Relaxed point defects in SrLaCaNbO6 (Pc)

Each is one defect in a periodic cell, named by the atoms that it adds and removes. Nearby atoms may have rearranged, and its site needn't be the most stable one. Unless it was free, the lattice is the bulk crystal's, which may come from another functional.

One Nb vacancy (Ca8La8Nb7O48Sr8, net moment 1 μB), relaxed in r2SCAN:
79
Lattice="-11.5086 0 0.0044 -5.7506 5.9509 8.2378 11.5013 0 -16.4756" pbc="T T T"
Sr 5.815 1.237 -14.415
Sr 0.007 1.257 -14.447
Ca 8.612 1.405 -12.389
Ca 2.953 1.579 -12.407
O -0.903 0.42 -11.957
O 4.744 0.231 -11.825
O 4.43 3.277 -11.801
O 6.571 4.223 -10.419
Sr 2.409 4.323 -10.418
O -0.047 3.734 -10.271
O 2.315 1.476 -10.186
La 5.671 1.803 -10.206
O -3.433 1.334 -10.111
La -0.02 1.57 -10.001
O 4.437 0.358 -8.671
O 3.974 3.116 -8.733
O -1.406 0.303 -8.433
O -1.997 3.115 -8.289
Ca -5.727 4.503 -8.261
Nb 2.927 1.536 -8.184
Nb -3.039 1.501 -8.147
Ca -0.106 4.451 -8.141
O -4.667 2.488 -7.778
O 1.307 2.639 -7.797
O 1.832 5.688 -7.716
O -3.882 5.78 -7.607
O 3.468 1.755 -6.335
O -2.575 1.493 -6.188
Sr -0.025 1.197 -6.148
La -3.014 4.062 -6.05
La 2.816 4.183 -6.125
O -6.368 4.762 -6.036
O -0.745 4.755 -5.96
Sr -5.69 1.018 -5.859
O 1.045 2.907 -4.634
O -4.104 5.627 -4.557
O -4.692 2.903 -4.466
O 1.597 5.556 -4.532
Ca 2.844 1.536 -4.112
Nb -0.055 4.475 -4.12
Nb -5.784 4.578 -4.129
Ca -2.853 1.334 -3.985
O -1.639 3.314 -3.787
O -7.441 3.568 -3.817
O -0.815 0.252 -3.691
O -6.734 0.594 -3.597
O 0.452 4.208 -2.21
O -5.298 4.428 -2.23
La -5.881 1.878 -2.058
Sr -2.829 4.842 -2.104
La -0.041 1.817 -1.971
Sr -8.663 4.758 -2.011
O -3.596 1.019 -1.884
O -9.269 1.245 -1.887
O -1.888 3.051 -0.559
O -7.605 3.135 -0.473
O -7.025 0.418 -0.445
O -1.186 0.462 -0.361
Nb -2.899 1.369 -0.053
Ca -5.78 4.463 -0.057
Nb -8.672 1.414 0.018
Ca -0.094 4.433 -0.016
O -10.301 2.564 0.276
O -4.488 2.59 0.302
O -3.972 5.839 0.331
O -9.815 5.701 0.444
La -8.436 4.304 1.792
O -2.454 1.661 1.866
O -8.097 1.857 1.873
La -3.311 4.094 1.942
O -6.091 4.603 2.235
O -12.313 4.33 2.274
O -12.627 3.496 3.272
O -4.524 2.857 3.647
O -9.736 3.65 3.665
O -9.608 5.122 3.708
O -3.938 5.497 3.713
Nb -5.62 4.502 4.29
Sr -13.839 4.813 5.914
